Relaxed structures: amorphous B62N30C8 at 2.645 g/cm³

A learned potential made each cell by melting and quenching, and DFT then relaxed it at 0 K.

A cell of the glass, at a fixed density (62 B, 8 C and 30 N atoms), relaxed in r2SCAN+rVV10:
100
Lattice="9.065 0 0 0 9.065 0 0 0 9.065" pbc="T T T"
B 7.242 7.229 0.048
B 8.914 5.389 0.279
N 7.585 2.415 0.353
B 1.923 4.174 0.425
B 1.541 8.335 0.386
B 4.863 3.21 0.504
B 4.579 4.9 0.461
B 3.308 7.804 0.519
B 4.026 0.334 0.557
B 1.251 1.723 0.562
N 1.291 5.512 0.762
B 7.364 1.161 1.096
B 3.591 2.156 1.13
B 1.971 6.703 1.068
N 6.724 6.445 1.179
N 0.958 0.393 1.29
C 2.018 2.9 1.33
B 6.611 3.01 1.291
B 5.801 9.016 1.269
B 7.618 5.293 1.427
B 8.495 0.128 1.527
N 3.266 6.898 1.846
B 4.285 5.775 1.856
B 4.422 0.849 2.09
B 6.541 7.675 2.108
B 5.043 2.602 2.166
B 6.127 1.307 2.328
N 8.113 8.041 2.312
B 7.204 4.026 2.58
B 1.291 0.359 2.783
B 1.483 2.925 2.787
B 0.021 7.341 3.08
B 8.451 4.947 3.226
N 4.76 5.285 3.205
B 2.899 7.791 3.228
C 3.861 0.018 3.309
B 5.721 4.097 3.362
N 0.505 3.88 3.544
C 1.256 8.119 3.545
C 1.66 1.616 3.572
B 8.256 3.157 3.625
N 6.026 7.571 3.656
B 3.15 1.225 3.815
N 6.122 1.061 3.909
B 3.445 5.41 3.974
B 5.247 2.407 4.143
C 8.427 6.23 4.072
B 5.058 6.519 4.087
B 5.197 8.861 4.143
B 7.421 7.48 4.195
N 3.46 6.857 4.263
N 2.755 4.347 4.44
B 7.452 0.938 4.538
N 3.947 2.019 4.794
N 8.045 2.256 4.79
N 5.941 3.672 4.857
B 1.346 4.048 4.943
N 7.952 8.681 4.977
B 1.341 1.645 5.101
B 0.567 8.444 5.08
B 3.275 3.266 5.346
B 0.197 6.057 5.354
B 6.857 2.713 5.578
N 5.124 6.177 5.565
B 3.876 7.207 5.677
N 4.687 8.69 5.673
N 1.853 2.809 5.776
N 1.02 0.526 5.886
N 0.581 4.842 5.918
B 4.014 0.958 6.023
B 5.453 4.676 5.981
N 0.606 7.244 6.066
N 4.3 3.856 6.539
B 7.458 8.484 6.533
B 6.061 6.65 6.608
N 6.256 2.056 6.713
N 6.555 5.292 6.936
N 3.055 7.153 6.897
B 5.663 8.344 6.87
B 1.732 7.502 6.983
B 4.863 2.539 7.15
B 0.843 0.577 7.327
C 3.492 1.64 7.273
B 2.064 2.58 7.313
B 0.875 4.47 7.268
B 8.7 7.571 7.28
B 6.594 0.673 7.377
B 3.546 4.572 7.571
B 7.686 5.212 7.709
C 2.173 4.08 7.954
N 1.059 8.32 8.035
C 0.809 1.853 8.143
N 8.72 4.243 8.149
B 3.698 6.926 8.211
N 4.208 5.598 8.34
N 8.251 6.497 8.289
B 5.397 0.134 8.489
B 8.602 2.775 8.528
B 4.279 1.662 8.614
B 7.003 8.908 9.004

A cell of the glass, at a fixed density (62 B, 8 C and 30 N atoms), relaxed in r2SCAN+rVV10:
100
Lattice="9.065 0 0 0 9.065 0 0 0 9.065" pbc="T T T"
B 8.22 3.98 0.033
B 5.797 4.554 0.122
B 4.32 8.238 0.117
B 6.968 8.228 0.063
N 0.67 8.284 0.143
N 4.33 4.291 0.251
B 8.777 7.172 0.292
B 0.808 2.911 0.668
B 2.102 8.193 0.703
C 7.398 0.34 0.915
B 3.971 0.674 0.852
N 2.107 5.282 0.875
N 2.514 0.615 1.016
C 5.129 1.824 1.016
B 3.587 5.335 1.022
B 1.232 1.32 1.146
B 4.247 3.062 1.162
B 8.94 0.203 1.336
N 6.406 5.096 1.414
B 7.968 5.064 1.457
B 8.665 3.474 1.584
N 8.803 6.343 1.576
B 6.285 1.005 1.813
B 1.89 3.964 1.838
B 1.297 6.036 1.942
N 4.25 6.163 2.015
B 5.709 6.182 2.135
N 3.29 3.379 2.213
N 2.017 7.398 2.178
B 3.473 7.215 2.627
B 6.562 4.145 2.661
C 8.075 4.058 2.843
N 6.525 7.125 2.819
B 8.15 7.1 2.831
N 8.845 8.505 2.762
N 1.369 4.866 2.983
B 1.257 8.372 2.985
B 5.721 8.282 3.202
B 4.092 3.748 3.342
N 4.226 8.257 3.28
C 6.431 0.585 3.365
B 7.994 0.377 3.636
N 5.551 3.777 3.552
B 3.442 0.284 3.844
B 0.049 4.803 3.79
N 1.969 0.131 3.868
N 8.748 6.376 4.136
B 2.069 4.924 4.348
B 5.609 1.396 4.423
N 4.079 1.461 4.39
B 1.102 1.041 4.569
N 8.727 0.979 4.649
N 3.306 3.995 4.596
N 2.367 6.344 4.603
B 3.081 2.481 4.773
B 6.409 3.529 4.87
B 1.057 6.87 4.928
N 1.736 2.202 5.032
N 0.692 4.455 5.224
N 4.758 5.95 5.269
B 7.803 6.264 5.383
B 3.535 6.693 5.382
C 6.45 2.107 5.509
B 4.299 4.621 5.531
B 0.793 3.076 5.673
B 8.012 1.637 5.805
B 7.096 4.755 5.823
B 6.036 6.171 6.017
N 0.897 7.569 6.157
B 8.77 5.089 6.261
B 7.168 7.456 6.508
N 3.412 7.575 6.486
B 5.352 2.424 6.636
B 2.139 8.265 6.62
B 8.817 6.805 6.692
C 4.778 3.882 6.756
B 8.909 2.655 6.93
B 7.385 9.052 6.964
B 7.885 3.959 7.35
B 6.02 4.749 7.283
N 2.063 0.393 7.352
B 8.497 1.094 7.449
C 4.702 1.235 7.381
B 3.136 1.425 7.527
N 2.707 5.328 7.573
B 3.523 4.013 7.743
B 3.167 6.723 7.671
B 5.725 0.162 7.767
N 2.649 2.762 7.778
B 6.143 6.563 7.76
B 0.737 0.233 7.961
B 8.963 5.421 8.035
B 1.22 2.824 8.06
B 7.761 6.863 8.089
B 7.17 0.849 8.435
C 6.724 3.522 8.493
B 1.591 5.27 8.524
B 5.88 1.959 8.6
N 5.581 7.829 8.59
N 3.137 7.505 8.918

A cell of the glass, at a fixed density (62 B, 8 C and 30 N atoms), relaxed in r2SCAN+rVV10:
100
Lattice="9.065 0 0 0 9.065 0 0 0 9.065" pbc="T T T"
B 3.635 6.957 0.034
N 2.225 0.671 0.085
B 7.75 1.196 0.197
B 3.444 1.427 0.16
N 0.124 1.681 0.216
B 8.115 5.594 0.246
B 8.588 7.627 0.183
B 5.727 4.629 0.364
B 2.223 8.311 0.536
C 3.408 2.925 0.634
B 5.998 6.743 0.568
N 0.381 5.09 0.933
N 7.432 6.891 0.929
B 5.468 0.486 1.023
B 1.228 1.371 1.043
C 0.842 7.735 1.038
N 6.858 0.752 1.361
B 1.129 6.292 1.53
C 5.314 5.677 1.565
B 3.525 7.935 1.569
B 3.795 6.225 1.697
N 4.603 8.903 1.923
B 0.564 4.015 1.985
B 3.066 3.186 2.135
B 6.949 6.675 2.345
B 1.467 8.629 2.34
N 8.613 3.141 2.522
B 7.258 0.134 2.599
C 1.479 1.243 2.565
B 2.376 5.632 2.559
C 1.949 4.097 2.774
B 5.982 4.883 2.783
B 7.422 3.824 2.908
N 3.807 2.406 3.133
N 6.054 3.433 3.126
B 3.325 6.96 3.132
C 7.344 5.448 3.211
N 6.543 7.913 3.186
B 0.154 1.909 3.289
B 5.127 8.77 3.285
B 5.187 2.313 3.405
B 2.757 1.537 3.498
N 8.23 0.679 3.609
B 1.401 6.495 3.626
N 1.241 8.053 3.725
N 5.701 1.009 3.921
B 1.131 3.995 4.097
N 3.801 7.942 4.163
B 7.058 1.179 4.431
B 0.038 8.735 4.472
N 0.685 5.401 4.569
B 6.86 7.358 4.575
N 0.556 2.688 4.733
B 8.056 5.606 4.674
B 2.41 8.525 4.748
N 2.723 1.035 4.919
B 8.239 7.476 5.42
B 4.411 7.823 5.506
B 1.419 1.628 5.57
N 7.375 1.907 5.59
C 5.663 6.991 5.577
B 8.435 2.813 5.734
B 4.913 5.619 5.884
B 3.971 1.029 6.001
B 1.372 5.317 5.975
N 1.865 8.022 6.037
B 7.317 4.921 6.108
B 0.539 8.657 6.088
N 5.767 4.503 6.157
B 3.253 5.621 6.35
B 6.859 7.884 6.282
N 4.967 2.009 6.524
N 4.229 8.812 6.527
B 2.123 6.761 6.646
B 6.507 1.503 6.716
B 4.837 3.481 6.715
N 8.277 3.821 6.852
B 7.739 6.552 6.94
N 1.502 1.987 6.986
N 6.585 0.013 7.12
B 6.046 6.622 7.146
B 0.571 4.412 7.158
B 1.845 3.376 7.298
B 3.468 4.207 7.28
N 0.071 0.081 7.382
B 0.906 6.008 7.58
B 5.142 8.726 7.763
B 7.863 0.06 7.965
B 0.894 1.13 8.05
N 6.852 2.172 8.108
B 7.452 3.49 8.061
B 2.728 5.893 8.122
N 8.666 6.54 8.146
B 5.321 2.166 8.158
C 5.164 7.22 8.434
B 2.751 3.949 8.73
B 1.299 4.733 8.715
N 4.801 0.882 8.792
B 4.575 3.639 8.751
N 7.128 4.505 9.031

A cell of the glass, at a fixed density (62 B, 8 C and 30 N atoms), relaxed in r2SCAN+rVV10:
100
Lattice="9.065 0 0 0 9.065 0 0 0 9.065" pbc="T T T"
N 0.682 7.247 0.018
B 4.485 3.587 0.17
B 7.687 4.152 0.198
B 6.933 2.544 0.494
N 5.317 2.364 0.562
B 2.723 0.299 0.819
B 0.006 0.574 0.907
B 3.048 3.77 0.853
B 2.393 5.36 0.928
B 4.062 7.63 0.977
B 6.723 0.406 1.052
B 0.382 2.339 1.066
B 0.803 7.812 1.349
C 8.214 5.167 1.355
B 7.887 1.508 1.502
B 4.278 4.872 1.55
C 1.416 0.162 1.684
B 4.761 1.676 1.748
B 0.576 4.798 1.834
B 3.215 6.395 1.87
B 3.997 0.059 2.007
B 4.88 6.4 2.007
B 7.119 4.282 2.112
B 7.891 6.444 2.083
B 5.498 7.924 2.065
C 0.706 3.287 2.18
B 2.156 3.618 2.237
C 5.688 0.377 2.258
B 1.482 6.111 2.435
N 0.148 7.164 2.496
B 5.704 5.04 2.649
N 4.32 2.428 2.866
B 6.382 6.746 2.942
B 7.671 1.859 3.053
B 4.198 3.857 3.098
B 1.854 0.126 3.202
N 3.302 0.215 3.427
N 7.472 3.367 3.367
B 9.02 3.264 3.511
N 2.731 4.185 3.518
B 2.674 5.703 3.608
B 6.097 0.61 3.775
B 0.216 7.699 3.905
B 3.826 1.638 3.974
N 7.44 0.92 4.086
N 5.312 4.431 4.104
N 1.07 8.757 4.32
B 6.449 3.585 4.46
N 0.634 2.914 4.625
B 7.106 6.75 4.588
N 3.548 6.15 4.671
N 5.08 0.89 4.816
B 2.077 3.463 4.808
N 8.548 6.902 4.848
B 3.988 8.794 4.867
N 3.033 2.314 5.02
B 4.38 7.192 5.022
B 4.655 5.303 5.237
B 7.85 1.175 5.454
N 6.44 2.881 5.723
B 5.942 6.662 5.736
B 0.093 2.197 5.847
B 1.426 8.943 5.79
B 5.37 1.89 5.889
B 2.604 1.437 5.992
N 1.776 4.393 6.03
N 3.058 0.012 6.084
B 0.108 6.864 6.166
B 6.873 7.997 6.166
N 7.35 0.213 6.424
N 1.243 1.384 6.496
B 0.416 4.503 6.515
C 4.286 4.76 6.728
N 0.851 7.941 6.661
N 8.679 3.325 6.83
B 7.156 3.26 7.035
B 2.719 4.723 7.049
N 4.683 1.985 7.192
C 8.911 5.755 7.19
N 6.551 7.04 7.276
B 4.297 3.378 7.497
B 7.375 5.803 7.471
B 3.278 8.718 7.581
B 7.56 0.654 7.848
B 1.251 1.281 8.014
N 7.016 2.095 8.037
N 6.71 4.591 7.963
B 3.878 5.969 7.974
B 0.546 8.197 8.043
B 5.174 4.727 8.123
B 5.672 7.862 8.191
B 5.594 1.627 8.308
B 8.977 3.359 8.345
B 0.916 6.036 8.339
C 4.171 7.563 8.301
C 2.372 5.349 8.431
N 8.997 0.384 8.461
N 2.507 0.468 8.467
N 6.355 0.032 8.722
N 0.955 2.544 8.799
